Relaxed structures: P-4m2 InGaSb2(100) [zincblende (110)] on Pnma YF3(010)

1 cell of InGaSb2(100) on 1 of YF3(010), with [010] along [001]; the film is strained by −0.3% and −2.4% in the plane and +0.8% along its normal. The learned potential PET-MAD placed the film on the substrate, for up to three pairs of terminations. DFT then relaxed up to 6 Å on each side of the interface, with the rest of the substrate held and the rest of the film rigid, and the same atoms of each slab alone.

The interface (36 F, 5 Ga, 5 In, 10 Sb and 12 Y atoms), relaxed in r2SCAN+rVV10:
68
Lattice="4.3396 0 0 0 6.3697 0 0 0 56" pbc="T T F"
F 3.741 1.006 6.836
F 2.769 4.191 6.836
F 1.725 0.131 8.06
Y 2.512 2.375 8.104
F 0.448 3.318 8.06
Y 3.999 5.559 8.103
F 3.79 1.052 9.42
F 2.72 4.237 9.422
F 1.651 2.14 10.255
F 0.52 5.327 10.255
Y 0.273 0.836 11.547
Y 1.893 4.021 11.547
F 3.97 3.051 11.556
F 2.541 6.234 11.557
F 1.659 2.127 12.835
F 0.511 5.311 12.835
F 3.829 1.058 13.698
F 2.68 4.243 13.698
F 1.801 0.134 14.976
Y 2.441 2.351 14.976
F 0.369 3.319 14.976
Y 4.068 5.535 14.976
F 3.829 1.058 16.253
F 2.68 4.243 16.253
F 1.659 2.127 17.116
F 0.511 5.311 17.116
Y 0.272 0.834 18.393
F 3.97 3.051 18.393
Y 1.898 4.019 18.393
F 2.539 6.236 18.393
F 1.659 2.127 19.67
F 0.511 5.311 19.67
F 3.829 1.058 20.533
F 2.68 4.243 20.533
F 1.792 0.136 21.801
Y 2.446 2.348 21.808
F 0.368 3.33 21.816
Y 4.059 5.546 21.814
F 3.801 1.048 23.115
F 2.668 4.245 23.078
F 1.606 2.11 23.917
F 0.518 5.342 23.97
F 3.894 3.074 25.22
Y 1.84 3.99 25.181
Y 0.305 0.835 25.299
F 2.608 6.226 25.29
F 1.568 2.24 26.453
F 0.693 5.28 26.591
Sb 3.443 1.02 28.581
In 1.254 5.786 29.084
Ga 3.455 2.215 30.927
Sb 1.286 3.722 30.929
Sb 3.443 0.801 33.184
In 1.272 5.43 33.163
Ga 3.444 2.262 35.412
Sb 1.275 3.77 35.413
Sb 3.444 0.812 37.652
In 1.273 5.44 37.654
Ga 3.444 2.262 39.892
Sb 1.275 3.77 39.894
Sb 3.444 0.812 42.133
In 1.273 5.44 42.135
Ga 3.444 2.262 44.373
Sb 1.275 3.77 44.375
Sb 3.447 0.755 46.548
In 1.278 5.356 46.725
Ga 3.439 2.705 48.298
Sb 1.272 3.912 49.182

The strained slab of P-4m2 InGaSb2(100) [zincblende (110)] alone (5 Ga, 5 In and 10 Sb atoms), relaxed in r2SCAN+rVV10:
20
Lattice="4.3396 0 0 0 6.3697 0 0 0 34.56" pbc="T T F"
Sb 3.427 1.101 6.922
In 1.255 5.952 7.685
Ga 3.441 2.261 9.327
Sb 1.272 3.782 9.402
Sb 3.436 0.865 11.624
In 1.266 5.484 11.639
Ga 3.434 2.3 13.867
Sb 1.265 3.809 13.869
Sb 3.434 0.85 16.108
In 1.263 5.479 16.11
Ga 3.434 2.3 18.348
Sb 1.265 3.809 18.35
Sb 3.434 0.85 20.589
In 1.263 5.479 20.59
Ga 3.434 2.3 22.829
Sb 1.265 3.809 22.831
Sb 3.437 0.794 25.004
In 1.268 5.394 25.181
Ga 3.429 2.744 26.754
Sb 1.262 3.951 27.638

The interface (36 F, 5 Ga, 5 In, 10 Sb and 12 Y atoms), relaxed in r2SCAN+rVV10:
68
Lattice="4.3396 0 0 0 6.3697 0 0 0 56" pbc="T T F"
F 3.741 1.006 6.742
F 2.769 4.191 6.742
F 1.725 0.131 7.967
Y 2.512 2.375 8.011
F 0.448 3.318 7.967
Y 3.999 5.559 8.01
F 3.79 1.052 9.327
F 2.72 4.237 9.328
F 1.651 2.14 10.162
F 0.52 5.327 10.162
Y 0.273 0.836 11.454
F 3.97 3.051 11.463
Y 1.893 4.021 11.454
F 2.541 6.234 11.463
F 1.659 2.127 12.742
F 0.511 5.311 12.742
F 3.829 1.058 13.604
F 2.68 4.243 13.604
F 1.801 0.134 14.882
Y 2.441 2.351 14.882
F 0.369 3.319 14.882
Y 4.068 5.535 14.882
F 3.829 1.058 16.16
F 2.68 4.243 16.16
F 1.659 2.127 17.022
F 0.511 5.311 17.022
Y 0.272 0.834 18.299
F 3.97 3.051 18.299
Y 1.898 4.019 18.299
F 2.539 6.236 18.299
F 1.659 2.127 19.577
F 0.511 5.311 19.577
F 3.829 1.058 20.439
F 2.68 4.243 20.439
F 1.797 0.14 21.717
Y 2.45 2.356 21.721
F 0.375 3.32 21.707
Y 4.06 5.532 21.718
F 3.829 1.046 22.998
F 2.7 4.228 23.021
F 0.558 5.294 23.833
F 1.634 2.14 23.854
Y 0.335 0.795 25.111
F 3.891 3.035 25.187
Y 1.843 3.993 25.189
F 2.613 6.239 25.159
F 1.51 2.114 26.447
F 0.59 5.392 26.394
Sb 2.985 4.041 28.547
Ga 0.826 2.803 29.351
In 2.967 5.535 30.942
Sb 0.794 0.904 31.165
Sb 2.966 3.927 33.275
Ga 0.797 2.409 33.366
Sb 0.794 0.931 35.564
In 2.963 5.56 35.566
Ga 0.795 2.381 37.804
Sb 2.966 3.889 37.806
Sb 0.794 0.931 40.045
In 2.963 5.56 40.046
Ga 0.795 2.381 42.285
Sb 2.966 3.889 42.287
Sb 0.794 0.931 44.526
In 2.963 5.56 44.527
Ga 0.801 2.324 46.823
Sb 2.97 3.847 46.756
In 2.953 6.017 48.473
Sb 0.785 1.166 49.232

The strained slab of P-4m2 InGaSb2(100) [zincblende (110)] alone (5 Ga, 5 In and 10 Sb atoms), relaxed in r2SCAN+rVV10:
20
Lattice="4.3396 0 0 0 6.3697 0 0 0 34.56" pbc="T T F"
Sb 2.945 4.036 6.904
Ga 0.775 2.836 7.809
In 2.948 5.506 9.339
Sb 0.778 0.889 9.579
Sb 2.947 3.911 11.688
Ga 0.778 2.392 11.783
Sb 0.775 0.914 13.98
In 2.944 5.542 13.981
Ga 0.776 2.364 16.22
Sb 2.946 3.872 16.222
Sb 0.775 0.914 18.461
In 2.944 5.542 18.462
Ga 0.776 2.364 20.701
Sb 2.946 3.872 20.703
Sb 0.775 0.914 22.941
In 2.944 5.542 22.943
Ga 0.781 2.307 25.239
Sb 2.951 3.83 25.172
In 2.934 6 26.889
Sb 0.766 1.149 27.648
